Relaxed point defects in SnZr3O8 (P2)

Each is one defect in a periodic cell, named by the atoms that it adds and removes. Nearby atoms may have rearranged, and its site needn't be the most stable one. Unless it was free, the lattice is the bulk crystal's, which may come from another functional.

One interstitial Sn atom (O64Sn9Zr24, charge +3, atomic moments summing to 0.9 μB), loosely relaxed in r2SCAN:
97
Lattice="0 11.408 0 -9.9136 5.704 0.0562 -0.0977 5.704 10.4427" pbc="T T T"
Sn -4.957 6.779 0.027
Zr -2.511 9.637 0.027
Zr -2.484 3.99 0.081
Sn -9.902 6.858 0.108
O -3.68 8.054 0.927
O -8.67 11.039 0.935
O -3.617 13.743 0.859
O -8.783 16.651 0.897
O -3.846 5.262 0.998
O -3.799 10.933 0.952
O -8.715 13.86 0.992
O -8.693 8.179 1.108
O -1.112 6.299 1.646
O -6.097 6.402 1.728
O -1.432 9.085 1.684
O -1.091 12.006 1.689
O -6.04 12.054 1.699
O -6.437 14.893 1.71
O -1.408 3.475 1.752
O -6.401 9.187 1.764
Zr -9.814 10.377 2.439
Zr -2.547 13.127 2.532
Zr -9.854 15.916 2.516
Zr -5.115 4.677 2.596
Zr -2.547 7.4 2.613
Zr -4.924 10.303 2.572
Zr -7.483 13.159 2.603
Zr -7.464 7.521 2.741
O -3.801 14.77 3.405
O -3.634 9.028 3.521
O -8.769 17.603 3.548
O -3.812 11.935 3.569
O -8.868 11.987 3.576
O -8.562 14.797 3.597
O -8.592 9.208 3.746
O -3.734 6.076 3.765
O -1.147 10.623 4.183
O -6.065 10.879 4.199
O -1.065 4.911 4.331
O -1.423 7.83 4.309
O -6.326 13.657 4.307
O -1.603 13.705 4.287
O -6.134 16.565 4.344
O -6.259 8.058 4.395
Zr -2.911 15.453 5.027
Sn -0.049 3.259 5.219
Sn -0.048 6.672 5.218
Zr -2.561 9.51 5.219
Sn -0.049 11.963 5.216
Sn -4.979 12.415 5.181
Sn -5.032 6.711 5.313
Zr -7.45 15.213 5.276
Zr -7.099 9.749 5.469
O -3.751 13.761 6.099
O -3.684 7.953 6.186
O -8.945 10.615 6.159
O -3.874 10.863 6.15
O -8.586 13.533 6.184
O -8.406 19.411 6.208
O -8.863 16.329 6.309
O -3.944 16.584 6.295
O -6.277 11.779 6.729
O -1.417 14.912 6.75
O -1.141 6.285 6.917
O -1.447 9.094 6.898
O -1.24 11.901 6.944
O -6.199 17.639 6.924
O -6.374 14.731 6.975
O -6.206 9.066 7.09
Zr -2.545 13.224 7.752
Zr -2.526 7.456 7.889
Zr -4.894 10.382 7.897
Zr -7.463 13.105 7.881
Zr -5.086 16.008 7.921
Zr -0.155 10.215 7.975
Zr -7.462 18.831 7.962
Zr -0.195 4.677 8.053
O -3.608 14.891 8.729
O -8.602 20.59 8.74
O -3.572 9.19 8.784
O -8.899 12.006 8.85
O -3.913 12.106 8.769
O -8.578 14.79 8.811
O -8.917 17.711 8.808
O -3.97 17.758 8.795
O -1.318 13.881 9.388
O -1.298 8.154 9.503
O -6.162 10.966 9.497
O -6.209 16.636 9.543
O -1.226 10.946 9.595
O -6.331 13.757 9.568
O -1.339 16.742 9.559
O -6.396 19.444 9.637
Sn -0.11 12.56 10.389
Zr -7.525 21.101 10.414
Zr -7.501 15.342 10.466
Sn -5.054 18.182 10.469

O in place of one Zr atom (O65Sn8Zr23, charge +2, atomic moments summing to 1.7 μB), loosely relaxed in r2SCAN:
96
Lattice="0 11.408 0 -9.9136 5.704 0.0562 -0.0977 5.704 10.4427" pbc="T T T"
Zr -2.552 3.967 0.021
Zr -7.318 9.724 0.207
O -8.803 8.218 0.69
O -3.673 13.722 0.945
O -8.815 16.533 0.884
O -4.075 5.156 1.028
O -3.668 7.97 0.96
O -3.773 10.905 1
O -8.67 13.755 1
O -8.75 10.983 1.066
O -1.209 6.293 1.619
O -6.096 11.984 1.644
O -1.488 3.466 1.711
O -1.421 9.081 1.668
O -6.221 9.166 1.729
O -1.002 12.013 1.738
O -6.382 14.808 1.726
O -6.523 6.212 1.869
O -7.405 6.955 2.542
Zr -9.918 15.863 2.522
Zr -0.06 4.622 2.601
Zr -7.469 13.107 2.648
Zr -2.485 13.138 2.586
Zr -2.516 7.431 2.676
Zr -4.954 10.313 2.674
Zr -5.015 4.452 2.776
O -8.253 17.665 3.205
O -3.99 6.298 3.518
O -3.484 9.186 3.531
O -8.672 9.173 3.555
O -3.796 11.998 3.636
O -8.536 14.836 3.577
O -3.578 14.793 3.579
O -8.824 11.993 3.687
O -0.924 10.887 4.216
O -1.237 5.209 4.263
O -1.324 8.028 4.316
O -6.163 10.969 4.268
O -1.336 13.686 4.303
O -6.263 13.756 4.305
O -6.135 16.555 4.393
O -6.068 8.252 4.546
Zr -7.608 9.714 5.114
Zr -2.456 9.682 5.23
Sn -4.997 12.437 5.247
Sn -4.949 6.703 5.281
Sn -0.076 6.731 5.262
Sn -0.114 12.451 5.308
Zr -7.508 15.261 5.312
Zr -2.481 15.306 5.26
O -3.632 8.022 6.118
O -8.638 19.38 6.085
O -3.894 10.843 6.188
O -8.886 10.859 6.24
O -3.698 13.696 6.173
O -3.864 16.548 6.174
O -8.821 16.615 6.194
O -8.67 13.706 6.258
O -6.436 9.145 6.836
O -1.214 6.279 6.907
O -1.413 9.145 6.933
O -1.244 11.916 6.882
O -6.128 12.027 6.933
O -1.422 14.785 6.928
O -6.098 17.726 6.929
O -6.454 14.846 7.035
Zr -2.566 7.487 7.841
Zr -5.069 10.302 7.818
Zr -7.52 18.864 7.812
Zr -0.093 4.609 7.851
Zr -2.567 13.134 7.851
Zr -9.951 15.994 7.931
Zr -5.026 16.025 7.85
Zr -7.489 13.147 7.953
O -8.574 20.546 8.728
O -3.693 9.15 8.758
O -3.874 11.925 8.835
O -8.936 12.017 8.811
O -3.682 14.795 8.758
O -8.888 17.721 8.813
O -3.904 17.691 8.795
O -8.592 14.833 8.939
O -1.201 10.826 9.511
O -6.213 10.919 9.539
O -1.415 13.688 9.517
O -1.258 16.541 9.524
O -6.137 16.571 9.519
O -6.351 19.403 9.511
O -1.491 8.013 9.561
O -6.362 13.692 9.65
Sn -0.178 6.703 10.398
Sn -5.016 12.444 10.423
Sn -0.115 12.43 10.44
Zr -2.64 15.292 10.442
Zr -7.504 20.971 10.442
Sn -5.031 18.133 10.454

O in place of one Zr atom (O65Sn8Zr23, charge -2), loosely relaxed in r2SCAN:
96
Lattice="0 11.408 0 -9.9136 5.704 0.0562 -0.0977 5.704 10.4427" pbc="T T T"
Sn -0.042 1.031 0.02
Zr -2.459 3.928 0.039
Zr -2.457 9.576 0.032
Sn -9.894 12.422 0.085
Sn -4.946 12.464 0.069
Zr -7.417 15.41 0.072
O -3.921 10.793 0.827
O -3.888 5.11 0.938
O -3.61 7.96 0.935
O -3.621 13.699 0.948
O -8.682 13.859 0.898
O -8.807 8.013 1.047
O -8.818 16.594 0.988
O -8.678 11.333 1.368
O -6.168 6.209 1.591
O -1.23 6.292 1.644
O -6.021 12.029 1.713
O -1.222 11.956 1.662
O -6.4 14.793 1.744
O -1.425 3.486 1.754
O -1.417 9.136 1.754
O -6.249 9.006 1.861
Zr -7.507 7.578 2.477
Zr -7.627 13.022 2.501
Zr -5.028 4.579 2.621
Zr -5.027 10.274 2.571
Zr -2.509 7.458 2.672
Zr -9.877 10.381 2.669
Zr -2.478 13.192 2.659
Zr -9.924 16.045 2.665
O -3.582 9.153 3.538
O -8.618 14.761 3.528
O -3.931 6.293 3.56
O -8.583 9.146 3.615
O -3.841 12.013 3.573
O -3.613 14.855 3.555
O -8.829 17.688 3.589
O -8.855 12.009 3.781
O -1.176 5.146 4.313
O -6.109 10.785 4.304
O -1.145 10.821 4.311
O -6.408 13.587 4.286
O -6.128 16.469 4.31
O -6.396 7.914 4.409
O -1.384 7.95 4.389
O -1.354 13.664 4.362
Sn -5.052 6.674 5.239
Zr -2.527 9.603 5.235
Sn -5.035 12.398 5.188
Zr -7.51 15.209 5.192
Zr -2.51 15.31 5.243
Sn -0.058 6.713 5.339
Zr -7.461 9.548 5.283
Sn -9.904 18.108 5.269
O -3.71 7.947 6.148
O -3.7 13.649 6.147
O -3.894 10.831 6.166
O -8.828 16.522 6.185
O -3.916 16.495 6.2
O -8.637 19.359 6.242
O -8.848 10.818 6.268
O -8.708 13.732 6.342
O -6.349 14.749 6.823
O -6.141 11.946 6.859
O -1.173 11.949 6.88
O -1.421 14.825 6.934
O -6.136 17.646 6.892
O -1.225 6.273 6.953
O -6.382 9.087 7.001
O -1.485 9.138 6.99
Zr -5.014 10.31 7.84
Zr -2.539 13.156 7.827
Zr -5.068 15.883 7.837
Zr -2.628 7.443 7.864
Zr -9.96 10.293 7.924
Zr -9.97 16.044 7.857
Zr -7.452 18.8 7.937
Zr -7.361 13.135 7.966
O -3.552 14.867 8.71
O -8.259 15.107 8.728
O -3.67 9.116 8.785
O -3.81 11.926 8.821
O -4.063 17.678 8.792
O -9.004 17.808 8.761
O -8.538 20.592 8.798
O -8.885 12.081 8.854
O -6.542 16.717 9.209
O -6.015 13.728 9.302
O -6.202 10.933 9.439
O -1.465 7.963 9.541
O -1.409 13.66 9.546
O -1.208 16.544 9.532
O -1.085 10.761 9.579
O -6.349 19.423 9.62
O -7.567 15.807 9.794
Sn -5.027 12.434 10.457

O in place of one Zr atom (O65Sn8Zr23, charge -4), loosely relaxed in r2SCAN:
96
Lattice="0 11.408 0 -9.9136 5.704 0.0562 -0.0977 5.704 10.4427" pbc="T T T"
Zr -2.469 3.887 0.042
Sn -4.898 6.74 0.036
Sn -9.902 12.442 0.072
O -3.842 5.133 0.946
O -3.582 7.987 0.929
O -3.896 10.824 0.861
O -8.711 13.899 0.882
O -3.688 13.725 0.993
O -8.838 8.053 1.116
O -8.767 16.673 1.101
O -8.654 11.327 1.294
O -6.102 6.265 1.648
O -1.187 6.331 1.671
O -1.411 9.18 1.748
O -1.204 11.985 1.661
O -6.004 12.079 1.746
O -6.465 14.876 1.716
O -1.432 3.501 1.776
O -6.278 9.056 1.908
Zr -7.497 7.567 2.492
Zr -7.617 13.08 2.458
Zr -5.022 4.552 2.577
Zr -5.041 10.322 2.59
Zr -9.824 10.367 2.62
Zr -2.486 7.498 2.663
Zr -2.483 13.185 2.667
Zr -9.918 16.073 2.688
O -3.878 6.29 3.533
O -3.583 9.176 3.531
O -8.603 14.793 3.531
O -8.571 9.153 3.638
O -3.842 12.02 3.612
O -3.603 14.863 3.552
O -8.823 17.716 3.636
O -8.836 12.019 3.71
O -1.134 5.134 4.312
O -1.151 10.849 4.32
O -6.371 13.614 4.254
O -6.081 16.461 4.28
O -6.37 7.899 4.397
O -1.364 7.961 4.386
O -6.102 10.775 4.366
O -1.354 13.66 4.371
Sn -5.001 6.664 5.193
Zr -2.534 9.639 5.241
Sn -5.067 12.408 5.232
Zr -7.466 15.216 5.208
Zr -2.52 15.326 5.229
Zr -7.444 9.479 5.319
Sn -9.931 12.396 5.346
Sn -9.901 18.115 5.318
O -3.692 7.961 6.11
O -3.694 13.662 6.121
O -8.831 10.78 6.237
O -3.897 10.856 6.184
O -8.593 13.662 6.191
O -8.84 16.483 6.183
O -3.862 16.549 6.202
O -8.6 19.327 6.28
O -6.133 17.663 6.802
O -6.152 12.007 6.945
O -1.182 11.988 6.908
O -6.325 14.811 6.867
O -1.435 14.858 6.934
O -1.087 6.329 7.001
O -6.347 9.071 7.034
O -1.491 9.186 6.962
Zr -2.566 7.49 7.824
Zr -2.563 13.198 7.815
Zr -9.907 10.256 7.913
Zr -5.028 10.345 7.866
Zr -9.922 16.044 7.914
Zr -5.112 16.062 7.914
Zr -7.453 13.274 8.028
Zr -7.339 18.736 8.063
O -3.631 9.165 8.746
O -3.606 14.905 8.729
O -3.814 11.982 8.819
O -9.328 14.198 8.783
O -8.208 15.191 8.776
O -3.878 17.733 8.8
O -8.976 17.799 8.786
O -8.537 20.488 8.777
O -8.659 11.761 9.014
O -6.295 17.007 9.236
O -6.13 13.682 9.437
O -6.078 10.876 9.544
O -1.418 13.681 9.536
O -1.119 16.505 9.55
O -1.601 7.854 9.647
O -1.106 10.764 9.619
O -6.299 19.564 9.657
Zr -7.578 21.203 10.437
Sn -9.997 12.465 10.497
Zr -2.554 15.33 10.455
Sn -5.064 18.155 10.466

O in place of one Zr atom (O65Sn8Zr23, charge -6), loosely relaxed in r2SCAN:
96
Lattice="0 11.408 0 -9.9136 5.704 0.0562 -0.0977 5.704 10.4427" pbc="T T T"
Sn -5.1 6.908 0.046
Zr -2.422 9.676 0.034
Sn -9.907 12.444 0.064
O -3.918 5.184 0.933
O -3.628 8.021 0.927
O -3.903 10.834 0.875
O -3.71 13.734 0.933
O -8.708 13.91 0.862
O -8.749 16.771 1.051
O -8.661 11.309 1.228
O -9.215 8.294 1.274
O -1.254 11.991 1.613
O -1.193 6.325 1.653
O -6.467 14.876 1.724
O -1.62 3.582 1.763
O -1.391 9.168 1.758
O -6.013 12.094 1.753
O -5.967 6.282 1.906
O -6.329 9.162 1.934
Zr -7.536 7.61 2.237
Zr -9.82 10.238 2.505
Zr -7.645 13.06 2.457
Zr -5.035 4.573 2.615
Zr -2.512 7.46 2.636
Zr -5.024 10.354 2.618
Zr -2.52 13.224 2.632
Zr -9.919 16.125 2.661
O -3.587 9.167 3.513
O -8.649 14.786 3.47
O -3.799 6.229 3.625
O -8.55 9.134 3.61
O -8.846 11.959 3.644
O -3.872 12.049 3.606
O -3.633 14.833 3.589
O -8.843 17.752 3.567
O -1.106 5.056 4.247
O -6.419 13.579 4.247
O -1.159 10.823 4.297
O -1.362 13.646 4.318
O -6.098 16.386 4.348
O -6.348 7.873 4.365
O -1.387 7.916 4.361
O -6.09 10.774 4.394
Sn -5.04 6.606 5.215
Zr -2.535 9.588 5.227
Zr -7.562 15.14 5.229
Zr -2.52 15.358 5.236
Zr -7.431 9.411 5.272
Sn -9.928 12.322 5.298
Sn -5.087 12.425 5.256
Sn -9.91 18.12 5.285
O -3.695 7.935 6.1
O -8.849 10.713 6.193
O -3.893 10.842 6.159
O -8.647 13.601 6.16
O -3.718 13.67 6.158
O -8.898 16.48 6.157
O -3.912 16.488 6.221
O -8.567 19.279 6.266
O -1.217 6.26 6.88
O -1.487 9.174 6.949
O -1.209 12.049 6.878
O -1.381 14.833 6.873
O -6.482 14.897 6.887
O -6.121 17.673 6.868
O -6.35 9.088 7.04
O -6.137 12.065 6.988
Zr -2.582 7.472 7.812
Zr -5.057 10.413 7.845
Zr -9.937 10.312 7.891
Zr -2.572 13.224 7.85
Zr -9.96 16.041 7.919
Zr -5.124 15.935 7.999
Zr -7.338 18.748 8.047
Zr -7.378 13.402 8.29
O -3.68 9.169 8.713
O -8.693 14.83 8.682
O -3.336 15.057 8.662
O -8.922 12.001 8.797
O -3.871 17.743 8.823
O -8.969 17.788 8.774
O -8.54 20.571 8.779
O -3.831 11.994 8.871
O -5.586 14.109 9.03
O -6.305 17 9.281
O -1.49 8.01 9.528
O -6.136 10.921 9.519
O -1.169 10.828 9.593
O -1.385 13.71 9.557
O -1.116 16.567 9.567
O -6.323 19.574 9.667
Zr -2.669 9.697 10.44
Sn -10.003 12.557 10.476
O -7.238 13.08 10.468
Sn -5.084 18.148 10.457
Zr -7.553 21.176 10.465

O in place of one Zr atom (O65Sn8Zr23, charge +3, atomic moments summing to 0.8 μB), loosely relaxed in r2SCAN:
96
Lattice="0 11.408 0 -9.9136 5.704 0.0562 -0.0977 5.704 10.4427" pbc="T T T"
Sn -0.027 6.734 0.001
Zr -7.361 9.738 0.141
O -8.79 8.197 0.696
O -8.82 16.525 0.896
O -4.076 5.161 1.03
O -3.79 8.021 1.01
O -3.76 10.927 1.023
O -8.77 10.96 1.04
O -8.676 13.747 1.01
O -3.682 13.728 0.956
O -1.215 6.298 1.628
O -6.112 11.941 1.648
O -1.487 3.469 1.703
O -6.154 9.1 1.692
O -1.457 9.08 1.663
O -1.004 12.009 1.74
O -6.373 14.799 1.722
O -6.535 6.204 1.848
O -7.399 6.952 2.521
Zr -0.023 10.146 2.467
Zr -0.066 4.624 2.597
Zr -2.47 13.156 2.584
Zr -2.508 7.433 2.706
Zr -4.883 10.358 2.712
Zr -7.461 13.122 2.657
Zr -5.005 4.444 2.781
O -8.243 17.678 3.193
O -3.985 6.299 3.521
O -8.593 9.191 3.486
O -3.471 9.197 3.553
O -3.797 12.012 3.639
O -8.532 14.845 3.577
O -3.562 14.799 3.59
O -8.825 12 3.671
O -0.927 10.888 4.218
O -1.233 5.22 4.254
O -1.315 8.036 4.315
O -6.14 10.966 4.268
O -1.302 13.71 4.292
O -6.251 13.766 4.304
O -6.138 16.564 4.383
O -6.059 8.243 4.532
Zr -7.586 9.705 5.115
Sn -4.946 6.701 5.283
Sn -0.068 6.732 5.26
Zr -2.442 9.694 5.267
Sn -0.118 12.45 5.311
Sn -4.998 12.455 5.263
Zr -7.508 15.276 5.313
Zr -2.467 15.315 5.272
O -3.629 8.024 6.123
O -8.634 19.385 6.064
O -3.898 10.849 6.189
O -8.876 10.856 6.221
O -3.691 13.708 6.179
O -8.82 16.624 6.203
O -3.857 16.553 6.177
O -8.664 13.706 6.25
O -6.44 9.145 6.839
O -1.218 6.268 6.893
O -1.408 9.131 6.946
O -1.26 11.906 6.874
O -6.127 12.026 6.937
O -1.415 14.774 6.943
O -6.092 17.722 6.934
O -6.448 14.84 7.031
Zr -0.079 4.614 7.841
Zr -2.567 7.471 7.847
Zr -5.071 10.292 7.814
Zr -5.022 16.021 7.842
Zr -7.524 18.863 7.8
Zr -7.494 13.145 7.942
Zr -2.576 13.129 7.857
Zr -9.962 16.008 7.932
O -8.587 20.535 8.73
O -3.701 9.132 8.757
O -3.878 11.917 8.844
O -8.941 12.021 8.807
O -3.699 14.783 8.771
O -8.899 17.729 8.814
O -3.894 17.667 8.821
O -8.584 14.847 8.926
O -1.206 10.831 9.514
O -6.225 10.904 9.532
O -1.255 16.536 9.518
O -6.142 16.562 9.521
O -6.364 19.39 9.514
O -1.49 8.008 9.566
O -1.462 13.679 9.552
O -6.383 13.687 9.665
Sn -0.178 6.692 10.401
Sn -5.043 12.418 10.415
Zr -2.642 15.325 10.425
Zr -7.513 20.958 10.444
Zr -2.659 9.669 10.451
Sn -5.039 18.138 10.46

O in place of one Zr atom (O65Sn8Zr23, charge +1, atomic moments summing to 0.8 μB), loosely relaxed in r2SCAN:
96
Lattice="0 11.408 0 -9.9136 5.704 0.0562 -0.0977 5.704 10.4427" pbc="T T T"
Zr -2.553 3.977 0.03
Sn -0.02 6.726 0.002
Sn -4.938 12.418 0.029
Zr -7.352 9.664 0.123
O -8.835 8.189 0.854
O -3.666 13.72 0.938
O -8.85 16.523 0.859
O -4.065 5.164 1.03
O -3.68 7.966 0.954
O -8.773 10.916 1.01
O -3.795 10.885 0.993
O -8.666 13.736 1.002
O -1.195 6.284 1.631
O -1.485 3.465 1.713
O -1.423 9.093 1.674
O -6.236 9.18 1.654
O -6.071 12.008 1.693
O -1.049 11.995 1.723
O -6.386 14.821 1.732
O -6.519 6.194 1.878
Zr -9.901 15.888 2.517
O -7.443 6.945 2.567
Zr -2.495 13.14 2.59
Zr -2.512 7.434 2.658
Zr -9.934 10.29 2.654
Zr -4.982 10.289 2.663
Zr -7.462 13.133 2.652
Zr -5.025 4.48 2.775
O -8.305 17.618 3.279
O -3.945 6.284 3.535
O -3.502 9.177 3.531
O -8.664 9.179 3.635
O -8.832 11.998 3.634
O -3.803 11.986 3.626
O -8.533 14.835 3.571
O -3.583 14.799 3.573
O -0.929 10.877 4.216
O -1.209 5.179 4.265
O -1.336 8.014 4.315
O -6.136 10.913 4.304
O -6.257 13.739 4.304
O -1.329 13.679 4.298
O -6.055 8.216 4.447
O -6.086 16.54 4.424
Sn -0.068 6.712 5.229
Zr -7.575 9.678 5.183
Zr -2.452 9.685 5.219
Sn -4.987 12.432 5.245
Sn -4.936 6.697 5.279
Sn -0.075 12.446 5.27
Zr -7.494 15.281 5.291
Zr -2.483 15.305 5.256
O -3.639 8.026 6.121
O -8.609 19.366 6.104
O -3.884 10.84 6.188
O -8.865 10.875 6.247
O -8.652 13.689 6.187
O -3.681 13.69 6.164
O -8.815 16.608 6.18
O -3.843 16.556 6.187
O -1.209 6.297 6.89
O -6.444 9.167 6.937
O -1.422 9.156 6.93
O -6.113 12.044 6.934
O -1.226 11.957 6.862
O -1.424 14.804 6.935
O -6.09 17.739 6.933
O -6.42 14.845 6.998
Zr -2.556 7.499 7.848
Zr -5.06 10.329 7.833
Zr -7.497 18.882 7.848
Zr -0.093 4.627 7.854
Zr -2.565 13.14 7.851
Zr -7.525 13.171 7.898
Zr -9.959 16.03 7.916
Zr -5.028 16.041 7.851
O -8.594 20.556 8.747
O -3.677 9.161 8.762
O -8.944 12.041 8.812
O -3.685 14.81 8.754
O -8.572 14.874 8.804
O -3.904 17.711 8.803
O -8.911 17.755 8.805
O -3.893 11.962 8.852
O -1.212 10.837 9.513
O -1.426 13.691 9.528
O -6.154 16.583 9.514
O -1.278 16.553 9.504
O -1.463 8.024 9.572
O -6.208 10.898 9.554
O -6.406 13.671 9.628
O -6.367 19.391 9.561
Sn -0.176 6.692 10.412
Zr -2.634 15.299 10.441
Sn -5.066 12.44 10.452
Zr -7.521 20.99 10.459

O in place of one Zr atom (O65Sn8Zr23, charge -1, atomic moments summing to 0.9 μB), loosely relaxed in r2SCAN:
96
Lattice="0 11.408 0 -9.9136 5.704 0.0562 -0.0977 5.704 10.4427" pbc="T T T"
Sn -0.042 1.042 0.018
Zr -2.453 3.949 0.038
Zr -2.467 9.58 0.037
Sn -9.891 12.448 0.062
Sn -4.911 12.498 0.09
Zr -7.422 15.391 0.068
O -3.909 10.812 0.839
O -3.615 7.954 0.928
O -8.697 13.871 0.928
O -3.869 5.119 0.976
O -3.603 13.722 0.954
O -8.808 16.604 0.976
O -8.824 8.042 1.06
O -8.664 11.304 1.282
O -6.162 6.206 1.613
O -1.205 6.305 1.63
O -1.421 3.493 1.743
O -1.426 9.138 1.749
O -6.01 12.036 1.715
O -1.209 11.958 1.659
O -6.386 14.795 1.736
O -6.273 9.036 1.834
Zr -7.504 7.581 2.469
Zr -7.599 13.037 2.502
Zr -5.023 10.271 2.565
Zr -9.848 10.371 2.612
Zr -5.034 4.589 2.653
Zr -2.515 7.443 2.658
Zr -2.468 13.193 2.654
Zr -9.913 16.034 2.651
O -3.587 9.141 3.534
O -8.61 14.766 3.542
O -3.934 6.302 3.583
O -8.58 9.154 3.606
O -3.822 12.013 3.57
O -3.607 14.855 3.556
O -8.822 17.684 3.575
O -8.821 11.997 3.755
O -1.151 5.153 4.277
O -6.093 10.808 4.294
O -1.133 10.822 4.308
O -6.39 13.615 4.295
O -6.401 7.946 4.409
O -1.384 7.952 4.376
O -1.359 13.669 4.364
O -6.121 16.481 4.355
Zr -2.527 9.601 5.211
Sn -5.011 12.415 5.179
Zr -7.515 15.211 5.209
Zr -2.471 15.333 5.207
Sn -9.902 18.107 5.245
Sn -5.072 6.713 5.251
Sn -0.051 6.719 5.31
Zr -7.468 9.607 5.251
O -3.739 7.978 6.176
O -3.854 10.867 6.164
O -3.734 13.701 6.163
O -8.814 16.546 6.201
O -3.889 16.538 6.175
O -8.673 19.402 6.205
O -8.843 10.852 6.278
O -8.719 13.741 6.333
O -6.126 11.93 6.844
O -1.236 6.287 6.925
O -1.151 11.969 6.891
O -6.386 14.764 6.885
O -1.444 14.844 6.932
O -6.399 9.115 6.979
O -1.501 9.151 6.99
O -6.146 17.655 6.953
Zr -4.997 15.905 7.745
Zr -4.982 10.292 7.815
Zr -0.088 10.369 7.778
Zr -2.559 13.168 7.821
Zr -0.073 4.613 7.864
Zr -2.624 7.443 7.871
Zr -7.362 13.078 7.931
Zr -7.507 18.88 7.866
O -3.598 14.846 8.727
O -3.685 9.091 8.809
O -3.807 11.914 8.824
O -4.089 17.655 8.799
O -8.93 17.768 8.784
O -8.563 20.598 8.793
O -8.893 12.074 8.856
O -8.304 15.063 8.868
O -6.162 10.846 9.445
O -6.112 13.617 9.356
O -6.567 16.418 9.382
O -1.459 7.979 9.535
O -1.403 13.682 9.519
O -1.239 16.567 9.519
O -1.097 10.79 9.552
O -6.408 19.317 9.618
O -7.538 15.626 9.871
Sn -5.023 12.391 10.468

O in place of one Zr atom (O65Sn8Zr23, charge -3, atomic moments summing to 0.9 μB), loosely relaxed in r2SCAN:
96
Lattice="0 11.408 0 -9.9136 5.704 0.0562 -0.0977 5.704 10.4427" pbc="T T T"
Sn -0.042 1.018 0.028
Zr -2.471 9.619 0.016
Sn -4.947 12.474 0.031
Zr -2.469 3.914 0.056
Sn -9.91 12.497 0.092
Zr -7.396 15.503 0.07
O -3.922 10.801 0.831
O -3.918 5.112 0.906
O -3.608 7.973 0.939
O -8.668 13.906 0.912
O -3.624 13.703 0.963
O -8.841 8.031 1.083
O -8.806 16.636 1.051
O -8.669 11.326 1.27
O -6.189 6.182 1.562
O -1.194 6.33 1.67
O -1.41 9.154 1.744
O -1.219 11.955 1.667
O -5.995 12.064 1.739
O -1.42 3.5 1.764
O -6.256 8.988 1.843
O -6.421 14.825 1.752
Zr -7.517 7.554 2.476
Zr -7.59 13.049 2.495
Zr -5.023 4.56 2.63
Zr -5.031 10.268 2.55
Zr -9.818 10.365 2.612
Zr -2.495 7.484 2.674
Zr -2.458 13.191 2.672
Zr -9.908 16.029 2.698
O -3.912 6.28 3.533
O -3.572 9.153 3.533
O -8.558 9.136 3.611
O -3.803 11.983 3.559
O -8.603 14.761 3.567
O -3.598 14.851 3.552
O -8.823 17.692 3.616
O -8.813 11.974 3.72
O -1.139 5.118 4.297
O -6.087 10.748 4.301
O -1.122 10.821 4.33
O -6.348 13.599 4.289
O -6.112 16.433 4.311
O -6.362 7.889 4.382
O -1.347 7.934 4.383
O -1.341 13.653 4.374
Sn -5.019 6.647 5.221
Zr -2.501 9.597 5.237
Sn -4.998 12.359 5.151
Zr -2.523 15.335 5.248
Zr -7.433 9.481 5.295
Zr -7.486 15.159 5.267
Sn -9.882 18.107 5.305
Sn -9.927 12.354 5.352
O -3.669 7.926 6.125
O -3.695 13.633 6.108
O -3.868 10.807 6.177
O -8.561 13.555 6.229
O -8.841 16.466 6.242
O -3.926 16.496 6.205
O -8.819 10.752 6.265
O -8.591 19.327 6.268
O -6.083 11.91 6.818
O -6.157 17.658 6.832
O -1.151 6.269 6.945
O -1.199 12.002 6.89
O -1.446 14.843 6.938
O -6.328 9.057 7.004
O -1.45 9.182 6.98
O -6.44 14.791 7
Zr -2.534 7.474 7.838
Zr -2.589 13.213 7.822
Zr -9.93 10.254 7.927
Zr -4.991 10.299 7.854
Zr -0.092 10.464 7.877
Zr -7.308 12.975 7.991
Zr -5.169 16.056 7.962
Zr -7.339 18.799 8.058
O -8.861 14.478 8.624
O -3.625 14.897 8.727
O -3.6 9.161 8.758
O -3.861 11.987 8.812
O -3.872 17.745 8.808
O -9.019 17.933 8.767
O -8.491 20.59 8.824
O -8.852 11.94 8.91
O -6.256 11.049 9.35
O -6.321 17.077 9.264
O -6.152 13.755 9.405
O -8.44 15.516 9.382
O -1.424 13.717 9.537
O -1.18 16.532 9.537
O -1.445 7.977 9.577
O -1.172 10.858 9.611
O -6.22 19.65 9.64
Sn -5.039 12.473 10.467
